Relaxed structures: amorphous SiO2/HfO2 with an oxide layer of 75% Ac and 25% Cs

Each slab has the added oxide between SiO2 below and HfO2 above. Learned potentials melted, quenched and relaxed it. DFT then relaxed only its middle, for up to 12 steps.

A slab (Ac6Cs2Hf24O106Si24), relaxed in r2SCAN:
162
Lattice="10.5 0 0 0 10.5 0 0 0 30" pbc="T T F"
O 4.016 4.548 5.319
O 1.372 5.433 5.438
O 9.2 5.596 5.391
O 5.059 8.904 5.4
O 6.581 5.103 5.525
O 3.246 7.139 5.498
O 7.426 7.683 5.564
O 7.062 10.428 5.637
O 5.934 2.507 5.683
O 8.515 2.015 5.786
O 2.529 9.743 5.777
Si 2.9 5.617 5.906
O 0.161 3.307 5.959
Si 5.436 4.038 5.99
Si 7.759 6.128 5.973
O 0.315 0.647 6.089
Si 0.003 4.905 6.112
Si 3.629 8.592 6.07
Si 6.535 8.962 6.066
Si 7.073 1.446 6.216
Si 9.963 1.967 6.489
Si 1.467 10.311 6.862
O 2.956 5.472 7.532
O 5.168 4.098 7.606
O 7.894 6.068 7.584
O 0.84 8.974 7.58
O 10.377 5.223 7.711
O 3.792 8.636 7.706
O 6.391 8.9 7.705
O 7.075 1.338 7.835
O 2.117 0.875 7.936
O 9.82 1.981 8.109
O 5.305 6.587 8.065
Si 4.356 5.309 8.33
O 4.625 1.343 8.414
Si 5.158 8.145 8.447
Si 9.157 5.873 8.564
O 9.171 9.912 8.565
Si 8.88 0.924 8.908
Si 10.375 8.788 8.907
Si 5.978 1.982 8.976
O 9.659 7.352 8.986
Si 3.194 1.026 9.177
O 6.762 3.385 9.2
O 8.758 4.972 9.845
O 4.025 5.203 9.872
O 5.016 8.231 10.019
O 3.387 10.188 10.002
O 2.929 2.196 10.24
O 0.547 9.127 10.307
O 6.183 1.219 10.359
Si 7.376 4.304 10.401
O 8.653 1.159 10.461
O 6.413 5.462 10.919
Si 4.018 9.077 11
Si 4.807 5.157 11.336
Si 7.345 1.635 11.43
O 4.878 3.522 11.532
O 7.737 3.214 11.555
O 2.732 8.336 11.591
Si 3.501 2.644 11.766
Si 1.129 8.691 11.841
O 5.065 9.532 12.116
O 2.406 3.533 12.444
O 4.283 6.04 12.496
O 0.48 7.419 12.501
O 4.106 1.36 12.57
O 6.837 0.9 12.735
O 1.033 10.079 12.69
Ac 0.01 3.399 12.945
Si 5.262 0.319 13.087
Cs 8.048 7.443 13.168
O 8.609 2.833 14.143
Si 0.682 0.088 14.249
O 0.977 1.679 14.348
Ac 2.384 6.276 14.251
O 9.574 10.367 14.515
O 0.585 4.724 14.632
O 5.277 10.463 14.594
Cs 5.45 3.12 15.042
O 1.477 9.67 15.34
Hf 8.651 1.516 15.583
O 3.212 4.707 15.838
O 5.791 5.857 15.943
O 3.703 7.522 16.005
O 8.065 7.643 16.032
Ac 5.914 8.706 16.272
O 7.546 0.175 16.708
Ac 1.254 3.312 16.65
O 0.997 7.223 16.727
Ac 9.726 9.097 16.842
O 10.044 1.389 16.948
O 7.879 2.828 17.012
Hf 2.467 8.8 16.98
Hf 4.271 5.719 17.243
Ac 7.775 5.49 17.275
O 3.998 10.112 17.435
O 5.419 4.149 18.014
O 10.129 4.601 18.252
O 2.395 4.94 18.335
O 5.779 7.097 18.271
Hf 7.938 1.384 18.447
O 2.648 2.404 18.511
O 1.368 9.467 18.542
O 2.86 7.415 18.575
Hf 0.956 6.426 18.669
O 9.544 7.318 18.687
Hf 4.049 1.072 18.863
O 6.024 1.561 18.906
O 8.831 10.162 19.139
O 7.302 5.144 19.841
Hf 5.949 3.59 19.862
O 8.108 2.633 20.135
Hf 2.6 3.869 20.076
Hf 9.825 3.995 20.194
O 4.542 5.101 20.249
Hf 5.889 6.689 20.172
Hf 9.348 8.609 20.192
Hf 2.607 8.782 20.155
O 3.549 10.46 20.283
O 0.906 5.253 20.426
O 0.757 2.702 20.543
O 4.222 2.574 20.573
O 0.772 7.888 20.616
O 7.659 7.738 20.688
O 4.276 7.765 20.729
O 2.511 3.784 22.289
O 6.013 3.785 22.288
O 9.511 3.784 22.288
O 2.51 9.036 22.301
O 6.013 9.035 22.298
O 9.509 9.036 22.303
O 2.511 1.255 22.488
O 6.009 1.256 22.489
O 9.51 1.257 22.489
O 2.511 6.51 22.493
O 6.01 6.509 22.492
O 9.511 6.509 22.493
Hf 0.761 2.37 22.77
Hf 4.26 2.369 22.772
Hf 7.759 2.371 22.77
Hf 0.761 7.624 22.785
Hf 4.261 7.622 22.783
Hf 7.761 7.623 22.784
Hf 2.51 5.032 23.875
Hf 6.01 5.032 23.875
Hf 9.51 5.031 23.875
Hf 2.51 10.287 23.883
Hf 6.01 10.285 23.882
Hf 9.509 10.289 23.884
O 0.76 3.736 24.245
O 4.262 3.736 24.245
O 7.763 3.737 24.245
O 0.761 0.932 24.3
O 4.259 0.93 24.303
O 7.758 0.932 24.301
O 0.761 6.176 24.304
O 4.259 6.176 24.305
O 7.758 6.177 24.303
O 0.761 8.99 24.26
O 4.265 8.988 24.257
O 7.758 8.99 24.259

A slab (Ac6Cs2Hf24O106Si24), relaxed in r2SCAN:
162
Lattice="10.5 0 0 0 10.5 0 0 0 30" pbc="T T F"
O 6.726 3.791 5.137
O 4.233 2.712 5.207
O 1.91 1.123 5.596
O 9.252 4.657 5.633
Si 5.255 3.833 5.822
O 4.84 5.424 5.801
O 0.233 6.815 5.95
O 0.331 9.541 5.972
Si 3.357 1.663 6.123
Si 7.985 3.82 6.165
O 4.16 0.255 6.351
O 8.543 8.26 6.426
O 8.288 2.269 6.484
Si 10.364 5.351 6.588
Si 10.164 8.204 6.585
Si 1.011 0.326 6.698
O 1.026 4.237 6.731
O 6.202 9.382 6.825
O 4.175 7.852 6.957
Si 4.406 6.244 7.167
Si 4.647 9.438 7.204
O 10.489 1.35 7.403
O 2.946 2.609 7.404
O 5.408 3.419 7.419
Si 7.622 9.087 7.479
O 7.623 4.59 7.555
O 3.037 5.492 7.557
Si 8.918 1.454 7.722
Si 2.288 4.052 7.732
O 8.337 10.475 7.815
O 1.908 10.267 7.922
O 9.9 5.67 8.121
O 10.433 8.205 8.199
Si 6.268 4.406 8.408
O 5.475 5.844 8.375
O 4.267 9.809 8.745
O 7.386 8.302 8.864
O 8.599 2.178 9.119
Si 10.288 6.881 9.127
O 1.857 3.873 9.244
Si 2.72 10.003 9.3
O 6.608 3.854 9.849
O 1.156 6.461 9.873
O 2.378 8.629 9.987
O 9.147 6.962 10.258
Si 7.719 7.687 10.324
Ac 0.431 2.488 10.433
O 2.744 0.622 10.485
Si 7.742 2.825 10.466
O 3.795 6.453 10.719
Si 2.357 7.166 10.686
O 6.505 6.794 10.815
O 9.834 0.366 10.948
O 6.845 1.762 11.237
O 8.897 3.518 11.3
O 7.884 9.008 11.27
Ac 5.608 10.269 11.297
Si 5.113 6.739 11.739
Si 9.099 9.932 11.972
Si 2.65 0.891 12.243
O 1.835 7.381 12.203
O 4.937 8.246 12.252
O 1.673 2.111 12.44
O 10.148 8.832 12.567
O 4.181 1.112 12.673
O 5.272 5.535 12.771
O 2.068 9.982 12.849
Si 1.192 8.633 12.991
O 8.213 0.092 13.181
Cs 10.353 4.613 13.597
Ac 5.538 3.438 13.821
O 1.173 8.14 14.53
O 3.584 3.869 15.104
Hf 8.012 0.11 15.153
O 9.293 6.811 15.265
O 6.574 1.603 15.548
O 7.112 4.317 15.538
Si 10.364 7.941 15.532
O 9.668 9.439 15.553
O 6.727 9.334 15.876
O 1.092 3.135 16.122
O 3.168 1.435 16.151
O 9.11 1.538 16.175
Si 2.765 3.003 16.159
Hf 7.767 2.902 16.739
Ac 1.098 0.136 16.755
Ac 7.298 6.977 16.763
Cs 3.416 6.524 16.85
O 0.723 7.82 16.905
Ac 5.108 0.228 17.254
O 2.853 3.606 17.729
O 2.949 9.617 17.942
Hf 0.538 3.644 18.006
O 9.084 3.996 17.95
O 6.201 5.448 18.321
O 9.022 6.653 18.314
O 7.295 1.731 18.411
O 0.246 1.733 18.607
O 0.894 5.513 18.597
O 10.344 9.628 18.591
O 5.217 8.666 18.697
O 7.779 9.18 18.746
O 4.688 2.309 18.849
Hf 0.141 7.709 18.845
Hf 8.762 0.323 19.167
Si 3.651 3.556 19.297
O 3.587 5.25 19.49
Hf 8.73 5.33 19.837
Hf 3.414 9.023 19.82
O 1.99 7.483 19.875
O 2.139 3.311 20.032
Hf 5.631 5.587 20.18
Hf 6.261 2.149 20.265
O 7.242 3.922 20.332
Hf 6.463 8.856 20.288
O 2.279 0.09 20.389
O 7.281 6.832 20.406
Hf 1.097 1.515 20.454
Hf 1.576 5.507 20.457
O 7.319 0.375 20.592
O 10.225 4.036 20.566
O 10.119 6.741 20.661
O 4.846 10.337 20.672
O 9.924 0.461 20.815
O 4.706 3.616 20.781
O 4.711 7.379 20.8
O 0.777 1.942 22.416
O 6.027 1.944 22.415
O 0.774 5.432 22.417
O 6.026 5.434 22.417
O 0.773 8.933 22.413
O 6.022 8.938 22.411
O 3.499 1.934 22.615
O 8.748 1.936 22.609
O 3.497 5.432 22.616
O 8.747 5.435 22.613
O 3.494 8.93 22.609
O 8.746 8.936 22.603
Hf 4.608 0.182 22.897
Hf 9.86 0.186 22.895
Hf 4.614 3.684 22.903
Hf 9.863 3.685 22.899
Hf 4.609 7.182 22.899
Hf 9.86 7.185 22.896
Hf 2.024 1.932 24.003
Hf 7.275 1.934 23.999
Hf 2.023 5.43 24.004
Hf 7.275 5.435 24.002
Hf 2.022 8.928 24
Hf 7.274 8.934 23.995
O 0.726 0.186 24.369
O 3.167 0.177 24.422
O 5.978 0.188 24.368
O 8.419 0.182 24.42
O 0.73 3.685 24.377
O 3.172 3.68 24.429
O 5.981 3.687 24.378
O 8.422 3.683 24.423
O 0.726 7.182 24.372
O 3.168 7.182 24.427
O 5.978 7.189 24.37
O 8.419 7.188 24.421

A slab (Ac6Cs2Hf24O106Si24), relaxed in r2SCAN:
162
Lattice="10.5 0 0 0 10.5 0 0 0 31" pbc="T T F"
O 2.177 1.953 5.377
O 4.917 3.121 5.639
O 10.025 1.533 5.795
O 7.594 2.522 5.891
O 1.139 9.95 5.897
O 7.888 10.375 6.024
Si 3.613 2.255 6.15
Si 1.027 1.058 6.155
O 4.228 0.771 6.324
Si 8.544 1.323 6.439
O 7.317 7.693 6.421
Si 6.32 3.353 6.476
O 6.665 4.953 6.483
O 0.892 7.412 6.635
O 9.104 5.886 6.756
O 3.289 8.769 6.775
Si 1.653 8.799 6.944
O 0.946 4.78 6.978
Si 7.343 9.203 7.024
Si 7.544 6.204 7.063
Si 0.102 6.146 7.285
Si 4.272 9.977 7.293
O 3.107 3.1 7.45
O 5.803 9.532 7.416
O 1.308 1.248 7.76
O 6.145 2.661 7.954
Si 2.081 4.221 7.985
O 8.712 1.345 8.084
O 3.034 5.487 8.341
O 8.376 9.32 8.304
O 1.35 9.315 8.485
O 7.179 6.339 8.642
O 3.615 0.023 8.678
Si 2.012 0.276 8.872
O 10.498 6.438 8.865
Si 8.544 0.18 9.208
O 1.218 3.685 9.253
Si 6.264 2.077 9.505
O 6.911 0.555 9.6
Si 3.527 5.954 9.851
O 4.952 6.798 9.943
Si 6.594 6.61 10.092
O 2.357 7.076 10.238
O 1.844 0.804 10.331
O 4.846 2.267 10.313
O 9.226 4.388 10.331
Si 0.732 6.75 10.304
O 7.328 2.87 10.366
O 9.522 0.2 10.451
Si 0.277 4.033 10.524
O 3.657 4.629 10.782
O 7.408 7.83 10.823
O 6.791 5.309 11.005
O 10.215 7.746 11.021
Si 7.886 4.086 11.223
O 0.842 5.388 11.204
Cs 4.669 9.555 11.287
O 0.412 2.8 11.535
Si 4.2 3.22 11.539
Si 1.503 1.611 11.686
Si 8.783 7.814 11.854
Si 9.556 0.216 12.144
O 2.884 2.351 12.081
O 0.669 0.487 12.526
O 8.939 9.268 12.535
O 5.166 3.607 12.732
O 8.654 1.294 12.814
O 7.985 3.919 12.788
O 8.53 6.674 12.897
O 4.886 0.578 13.539
Ac 6.445 5.649 13.823
Cs 10.463 4.688 14.155
Ac 6.901 1.912 14.28
Si 4.166 10.479 14.817
O 4.133 8.812 14.851
O 2.636 0.288 15.293
O 7.096 4.064 15.451
O 0.362 9.3 15.599
O 7.679 6.871 15.779
O 1.642 6.818 15.932
Hf 2.25 8.679 15.923
O 5.15 0.448 16.086
O 3.707 3.244 16.14
O 8.23 0.813 16.208
O 5.324 5.998 16.189
Ac 0.436 0.866 16.722
Ac 5.88 8.36 16.882
O 9.221 4.989 17.027
Hf 7.151 5.291 17.012
Ac 9.752 7.542 16.961
Hf 4.361 1.943 17.279
Ac 3.19 5.355 17.309
O 3.554 8.378 17.517
O 6.289 2.508 17.878
O 1.395 9.199 17.91
O 2.658 1.199 18.048
Hf 7.854 1.107 18.104
O 9.402 2.382 18.186
O 7.64 7.107 18.436
O 9.298 10.127 18.596
O 6.345 10.159 18.628
O 1.247 3.663 18.767
Hf 9.751 4.279 18.795
O 5.017 6.086 18.821
O 0.134 6.178 18.798
Si 2.537 8.535 18.924
O 4.125 3.356 19
O 7.588 4.577 19.106
O 2.521 6.916 19.261
Hf 2.373 2.325 19.645
Hf 6.075 3.34 19.788
O 3.816 8.863 19.981
O 7.414 1.773 20.205
O 1.331 8.668 20.324
Hf 10.178 9.809 20.307
Hf 5.46 9.947 20.332
O 0.805 1.128 20.354
O 4.333 1.193 20.396
Hf 7.708 6.641 20.367
Hf 4.33 6.69 20.504
Hf 0.785 6.655 20.591
O 9.33 7.93 20.663
O 6.106 7.936 20.755
O 9.536 5.222 20.877
O 5.942 5.197 20.971
O 2.494 5.463 21.08
O 2.469 2.853 21.721
O 5.938 2.823 21.875
O 9.438 0.168 22.035
O 9.491 2.733 21.951
O 6.047 0.235 22.12
O 2.499 0.438 22.26
Hf 7.748 1.812 22.305
Hf 0.745 1.777 22.382
Hf 4.159 1.762 22.4
O 0.715 6.215 22.731
O 4.217 6.214 22.725
O 7.729 6.211 22.73
Hf 2.487 4.681 22.928
Hf 5.992 4.679 22.927
Hf 9.487 4.678 22.929
O 0.736 3.692 23.426
O 4.237 3.695 23.424
O 7.735 3.688 23.435
O 0.72 8.786 23.407
O 4.225 8.787 23.395
O 7.72 8.782 23.41
Hf 2.467 9.887 23.944
Hf 5.968 9.886 23.956
Hf 9.466 9.884 23.955
O 0.726 0.722 24.11
O 4.224 0.722 24.112
O 7.727 0.718 24.128
Hf 0.723 7.118 24.536
Hf 4.223 7.123 24.531
Hf 7.726 7.114 24.537
O 2.476 5.867 24.668
O 5.977 5.869 24.665
O 9.477 5.863 24.674
O 2.479 8.309 25.247
O 5.966 8.307 25.256
O 9.472 8.304 25.256

A slab (Ac6Cs2Hf24O106Si24), relaxed in r2SCAN:
162
Lattice="10.5 0 0 0 10.5 0 0 0 30" pbc="T T F"
O 4.544 0.043 5.342
O 7.251 0.693 5.259
O 0.292 7.362 5.289
O 1.915 9.595 5.414
O 9.718 9.804 5.374
O 3.735 7.748 5.484
O 5.562 2.706 5.732
O 0.119 4.393 5.707
Si 5.759 1.071 5.896
Si 0.486 8.895 5.859
Si 3.477 9.357 5.864
Si 8.717 0.44 5.99
O 9.642 1.796 5.989
O 4.323 5.068 5.989
Si 0.344 5.976 6.186
Si 3.5 6.407 6.446
Si 5.507 4.121 6.604
Si 10.071 3.192 6.701
O 6.832 5.11 6.736
O 1.92 6.02 6.663
O 9.479 6.137 7.115
O 5.866 0.78 7.492
O 8.721 3.647 7.466
O 0.529 8.757 7.493
O 3.595 9.379 7.493
O 8.28 10.356 7.462
Si 8.234 5.179 7.603
O 0.654 3.058 7.917
O 4.152 6.838 7.873
O 6.113 8.684 7.878
O 5.189 3.599 8.112
Si 6.819 10.139 8.145
Si 4.563 8.34 8.297
O 0.574 0.648 8.489
Si 0.458 9.596 8.865
O 7.738 5.658 9.064
Si 0.522 2.075 9.198
O 9.576 9.223 9.623
Si 5.551 3.42 9.673
O 6.772 10.435 9.733
O 4.431 8.434 9.874
O 9.61 1.933 9.996
O 7.08 2.923 9.998
O 4.501 2.309 10.129
O 1.534 9.272 10.061
O 1.764 2.412 10.156
Si 8.445 5.653 10.527
O 9.292 4.298 10.644
O 5.237 4.748 10.551
O 9.591 6.758 10.576
Si 8.535 2.879 10.73
Si 3.142 2.022 10.922
Si 9.28 8.304 10.93
O 3.273 0.406 11.039
O 7.634 8.331 11.027
Si 6.918 9.76 11.185
Si 4.515 8.304 11.458
Si 2.159 9.798 11.468
O 7.358 5.641 11.751
Si 5.733 5.434 11.943
O 5.034 6.908 11.994
O 5.51 9.499 11.982
O 7.837 0.157 12.111
O 3.047 8.538 12.081
O 8.387 2.615 12.323
O 9.981 8.641 12.287
O 3.14 2.678 12.382
O 1.526 10.452 12.777
Si 8.234 1.255 13.21
O 5.263 4.761 13.303
Ac 2.727 4.701 13.883
Ac 3.767 0.928 14.03
O 9.517 0.914 14.072
O 6.901 1.464 14.147
Ac 0.398 9.005 14.385
O 1.465 6.846 14.716
Cs 7.907 4.909 15.005
O 2.571 2.552 15.149
O 0.383 4.396 15.495
O 2.435 10.105 15.58
Si 6.759 1.249 15.786
Cs 4.734 7.79 15.804
Ac 0.206 2.085 15.898
O 5.285 1.835 16.056
O 6.875 10.139 16.127
O 3.16 5.143 16.152
Hf 1.157 5.941 16.48
O 8.081 1.822 16.56
O 10.23 10.104 16.635
O 9.905 6.641 17.217
Ac 3.609 3.09 17.445
Hf 8.419 10.2 17.444
O 2.128 7.755 17.478
Hf 2.064 9.839 17.535
O 1.6 1.462 17.934
O 1.596 4.94 18.398
O 8.088 8.536 18.526
O 3.695 10.233 18.567
O 7.555 5.655 18.734
O 4.53 7.787 18.852
O 4.308 5.26 18.988
O 8.055 0.641 19.119
Hf 2.771 6.723 19.145
Hf 9.231 6.8 19.068
O 0.752 9.827 19.114
Hf 5.964 6.508 19.546
O 5.419 2.871 19.553
O 0.736 6.874 19.745
O 10.291 2.827 19.845
Hf 1.088 1.274 19.941
O 2.429 2.925 20.211
Ac 7.793 3.182 20.212
Hf 0.861 4.521 20.283
Hf 4.362 9.438 20.312
Hf 7.824 9.6 20.485
Hf 4.197 3.941 20.599
O 2.739 8.156 20.615
O 6.26 8.175 20.585
O 9.493 5.245 20.683
O 9.279 8.1 20.706
Hf 0.72 8.721 20.744
O 6.034 0.148 20.982
O 2.5 0.214 21.018
O 9.813 0.182 21.039
O 5.947 5.213 21.034
O 2.628 5.429 20.978
O 0.83 4.186 22.631
O 4.329 4.184 22.629
O 7.827 4.187 22.632
O 0.831 9.437 22.628
O 4.328 9.433 22.629
O 7.827 9.436 22.626
O 0.83 1.463 22.823
O 4.329 1.46 22.824
O 7.828 1.462 22.823
O 0.828 6.711 22.822
O 4.329 6.709 22.823
O 7.828 6.711 22.823
Hf 2.578 0.346 23.115
Hf 6.078 0.346 23.114
Hf 9.578 0.349 23.11
Hf 2.577 5.595 23.112
Hf 6.077 5.595 23.114
Hf 9.577 5.597 23.115
Hf 0.83 2.932 24.215
Hf 4.329 2.93 24.212
Hf 7.829 2.931 24.214
Hf 0.83 8.182 24.21
Hf 4.329 8.179 24.213
Hf 7.829 8.182 24.21
O 2.579 1.781 24.641
O 6.079 1.781 24.64
O 9.579 1.783 24.639
O 2.579 4.223 24.585
O 6.076 4.222 24.587
O 9.578 4.225 24.587
O 2.578 7.031 24.637
O 6.079 7.031 24.639
O 9.579 7.034 24.638
O 2.578 9.472 24.586
O 6.079 9.473 24.585
O 9.578 9.475 24.58

A slab (Ac6Cs2Hf24O106Si24), relaxed in r2SCAN:
162
Lattice="10.5 0 0 0 10.5 0 0 0 30" pbc="T T F"
O 6.674 5.241 5.246
O 9.338 4.465 5.386
O 5.724 2.921 5.49
O 8.583 6.984 5.475
O 5.652 0.36 5.619
O 3.814 4.537 5.701
O 0.122 8.522 5.717
O 7.84 9.416 5.714
O 0.932 2.723 5.762
Si 5.435 4.437 5.944
Si 8.158 5.497 5.875
O 5.369 8.294 5.866
O 1.144 0.239 5.96
O 3.397 1.702 6.053
O 3.029 6.829 6.082
Si 9.041 8.372 6.131
Si 5.002 1.686 6.236
Si 0.051 3.935 6.34
Si 6.322 9.556 6.28
Si 1.845 1.586 6.463
O 1.177 5.092 6.562
O 2.973 9.179 6.607
Si 1.333 9.261 6.564
Si 2.759 5.348 6.663
Si 4.019 7.942 6.698
O 5.596 4.886 7.507
O 8.157 5.403 7.503
O 9.838 3.473 7.735
O 5.412 1.902 7.781
O 8.956 8.503 7.753
O 6.14 9.698 7.897
O 1.737 1.59 8.082
O 4.577 7.365 8.134
O 0.969 8.95 8.121
O 3.217 5.222 8.246
Si 8.679 4.283 8.553
Si 4.744 5.787 8.56
O 9.903 0.354 8.815
Si 9.995 9.21 8.766
O 7.448 3.324 9.011
Si 6.224 2.286 9.132
Si 0.799 1.118 9.323
Si 5.796 10.051 9.458
O 6.718 0.863 9.74
O 9.255 4.888 9.941
O 4.276 10.392 9.934
O 5.296 5.753 10.03
O 5.15 2.993 10.085
O 1.741 0.162 10.231
O 9.826 8.646 10.254
O 0.326 2.242 10.387
O 6.218 8.771 10.354
Cs 1.906 7.141 11.038
Si 3.146 0.296 11.092
Si 8.868 4.624 11.52
Si 5.77 5.407 11.544
O 9.234 0.41 11.577
O 3.406 1.862 11.593
Si 4.797 2.74 11.663
O 7.236 4.758 11.65
Si 9.434 9.302 11.721
Si 10.132 1.78 11.809
Si 6.415 8.398 11.906
O 9.073 3.042 11.988
O 8.042 8.488 12.125
O 4.655 4.372 12.159
O 5.893 6.878 12.23
O 2.953 9.826 12.335
O 5.926 2.05 12.494
O 9.649 5.577 12.507
O 10.474 8.842 12.819
O 5.749 9.351 12.987
O 0.497 1.578 13.129
Ac 7.606 2.413 14.131
Ac 8.864 7.184 14.262
Ac 1.627 10.164 14.363
O 7.571 0.129 14.484
Si 6.308 9.632 14.523
Cs 2.083 3.833 14.617
O 6.861 8.264 15.192
O 5.359 2.757 15.306
O 7.425 4.885 15.268
O 5.045 10.19 15.379
O 0.155 8.392 15.479
O 2.758 1.124 16.044
Hf 5.66 4.454 16.305
O 4.322 5.806 16.347
O 8.848 2.822 16.384
Hf 4.648 1.283 16.503
O 0.278 5.451 16.482
O 8.664 6.85 16.798
Hf 8.86 4.805 16.856
Hf 0.211 7.407 17.164
O 6.65 0.99 17.357
O 4.215 3.328 17.694
O 1.973 8.35 17.677
Ac 7.417 8.878 17.687
O 6.913 4.251 17.843
Hf 8.018 2.139 18.136
Ac 3.16 6.064 18.405
O 9.663 8.457 18.532
O 4.256 0.704 18.593
O 9.299 0.781 18.667
O 4.314 8.227 18.706
O 9.209 4.137 18.791
Hf 2.813 9.622 19.019
Hf 3.082 2.483 19.107
O 1.711 1.004 19.197
O 0.782 6.378 19.252
O 6.829 7.038 19.366
O 1.862 3.979 19.491
O 6.912 2.277 19.916
O 6.578 9.7 19.927
Hf 10.477 0.67 20.244
Hf 0.062 4.484 20.201
Hf 5.584 0.838 20.308
Ac 6.808 4.786 20.267
Hf 10.322 7.885 20.314
Hf 5.42 8.001 20.337
O 1.329 9.236 20.281
O 4.152 2.436 20.742
O 4.454 6.17 20.672
O 9.881 2.583 20.805
O 4.092 9.703 20.814
O 9.32 6.051 20.876
O 9.349 9.614 20.903
O 5.452 4.347 22.449
O 5.457 0.844 22.453
O 0.209 0.852 22.458
O 0.203 4.361 22.455
O 5.459 7.842 22.456
O 0.211 7.866 22.465
O 2.922 4.35 22.641
O 8.175 4.356 22.648
O 2.928 0.85 22.65
O 8.178 0.851 22.654
O 2.929 7.853 22.653
O 8.181 7.855 22.66
Hf 4.039 2.601 22.93
Hf 9.288 2.605 22.935
Hf 4.042 6.099 22.932
Hf 9.293 6.105 22.944
Hf 4.044 9.601 22.937
Hf 9.297 9.605 22.949
Hf 6.704 0.848 24.041
Hf 1.455 0.854 24.043
Hf 6.7 4.349 24.037
Hf 1.454 4.354 24.038
Hf 6.705 7.848 24.045
Hf 1.46 7.855 24.048
O 0.154 2.612 24.409
O 5.403 2.6 24.407
O 0.162 6.109 24.418
O 5.407 6.093 24.41
O 0.16 9.613 24.429
O 5.408 9.597 24.415
O 2.598 2.604 24.46
O 7.845 2.602 24.46
O 2.604 6.099 24.459
O 7.85 6.098 24.469
O 2.604 9.605 24.465
O 7.85 9.602 24.471

A slab (Ac6Cs2Hf24O106Si24), relaxed in r2SCAN:
162
Lattice="10.5 0 0 0 10.5 0 0 0 30" pbc="T T F"
O 9.456 5.36 5.41
O 6.75 5.894 5.432
O 4.896 7.964 5.406
O 4.37 0.25 5.707
O 0.571 7.324 5.707
O 1.628 4.806 5.793
O 2.514 9.02 5.808
O 4.18 5.397 5.864
Si 5.356 6.507 6.025
Si 0.357 5.767 6.146
Si 4.083 9.208 6.13
O 6.089 2.103 6.173
O 3.513 2.834 6.152
Si 8.049 5.33 6.237
O 0.042 10.028 6.161
Si 1.043 8.726 6.367
Si 4.574 1.642 6.524
Si 3.06 4.377 6.465
O 7.927 3.803 6.745
O 8.487 1.21 6.942
Si 7.349 2.369 7.154
Si 9.803 0.37 7.365
O 8.207 6.273 7.558
O 5.62 6.753 7.608
O 4.476 9.098 7.711
O 0.142 5.611 7.766
O 1.114 8.47 7.959
O 4.504 1.344 8.129
O 0.369 1.413 8.069
O 2.906 4.525 8.088
Si 4.758 7.742 8.545
O 9.441 9.755 8.493
O 6.78 2.412 8.69
Si 9.351 6.058 8.671
O 3.315 7.041 8.712
Si 0.017 8.71 9.117
Si 3.311 5.529 9.299
Si 5.462 1.674 9.396
O 9.61 7.42 9.451
Si 0.448 1.956 9.581
O 1.632 3.023 9.759
O 8.889 5.046 9.827
O 9.483 2.572 9.87
O 5.575 8.107 9.889
O 4.712 5.301 9.989
O 5.629 0.24 10.124
O 2.106 5.489 10.428
O 4.867 2.658 10.523
O 0.751 8.977 10.536
O 0.729 0.96 10.816
Si 9.271 3.814 10.878
Si 1.707 4.032 11.03
Si 5.362 9.377 10.973
Ac 6.679 5.834 11.19
O 0.202 4.088 11.632
Si 0.226 10.138 11.556
O 9.141 10.046 11.712
O 8.031 3.757 11.828
O 4.056 9.033 11.823
O 6.696 9.205 11.876
Si 4.501 3.114 12.036
O 2.854 3.584 12.089
O 5.376 4.355 12.619
Si 7.811 10.088 12.668
O 0.187 6.792 12.979
O 0.965 9.914 12.984
Ac 2.341 7.683 13.095
O 7.5 1.044 13.18
O 4.576 1.988 13.161
O 7.931 6.339 13.159
Si 9.411 6.289 13.832
O 7.986 9.122 13.964
Ac 7.406 3.128 14.216
Si 0.99 0.006 14.556
O 1.278 1.553 14.577
O 9.565 4.871 14.643
Ac 3.146 3.04 14.845
O 3.218 6.363 14.868
O 9.377 7.345 15.208
Si 8.892 8.904 15.257
O 2.07 9.55 15.278
O 10.078 10.012 15.271
Cs 5.165 10.265 15.256
Cs 6.262 6.58 15.487
O 5.652 2.483 15.794
O 7.922 9.027 16.525
O 8.343 3.452 16.693
O 4.453 4.636 16.665
Hf 2.899 5.899 16.783
O 1.395 7.238 16.882
O 1.654 4.258 16.974
Ac 9.902 5.421 16.988
O 3.326 2 17.134
Hf 1.768 9.171 17.359
Hf 5.091 2.987 17.649
O 3.601 9.198 17.729
O 1.127 0.596 17.881
O 8.647 0.409 18.436
Hf 1.92 2.63 18.368
Hf 8.182 2.641 18.39
O 7.361 6.724 18.351
O 9.883 7.574 18.371
O 6.422 1.588 18.537
Hf 8.113 8.609 18.456
O 3.49 6.476 18.63
O 10.28 2.567 18.694
O 6.474 4.083 18.795
O 3.651 3.506 19.219
O 6.433 9.162 19.441
Hf 10.41 0.401 19.549
O 1.293 9.206 19.542
O 8.74 4.219 19.737
O 1.37 4.362 19.789
Hf 7.082 5.574 19.934
Hf 6.979 0.428 20.135
Hf 3.279 5.262 20.123
Ac 3.999 8.944 20.059
Hf 10.497 7.715 20.245
O 9.183 9.285 20.222
O 1.285 1.715 20.493
Hf 10.38 3.436 20.601
O 5.182 0.819 20.743
O 8.797 1.573 20.701
O 5.196 6.251 20.661
O 8.781 6.612 20.726
O 1.772 6.712 20.747
O 3.475 5.111 22.318
O 6.969 5.107 22.319
O 10.468 5.11 22.316
O 3.478 10.36 22.317
O 6.969 10.358 22.32
O 10.468 10.36 22.316
O 3.47 2.385 22.51
O 6.967 2.383 22.516
O 10.467 2.383 22.508
O 3.472 7.635 22.511
O 6.97 7.633 22.514
O 10.47 7.634 22.508
Hf 1.72 1.271 22.799
Hf 5.219 1.267 22.805
Hf 8.717 1.268 22.802
Hf 1.72 6.521 22.799
Hf 5.221 6.518 22.803
Hf 8.719 6.519 22.801
Hf 3.47 3.854 23.9
Hf 6.968 3.854 23.903
Hf 10.469 3.854 23.898
Hf 3.473 9.104 23.9
Hf 6.971 9.103 23.902
Hf 10.471 9.104 23.898
O 1.717 2.707 24.323
O 5.216 2.704 24.33
O 8.72 2.706 24.327
O 1.718 5.147 24.269
O 5.219 5.144 24.277
O 8.718 5.146 24.274
O 1.72 7.957 24.325
O 5.221 7.953 24.329
O 8.723 7.956 24.326
O 1.721 10.397 24.268
O 5.22 10.394 24.278
O 8.72 10.396 24.275
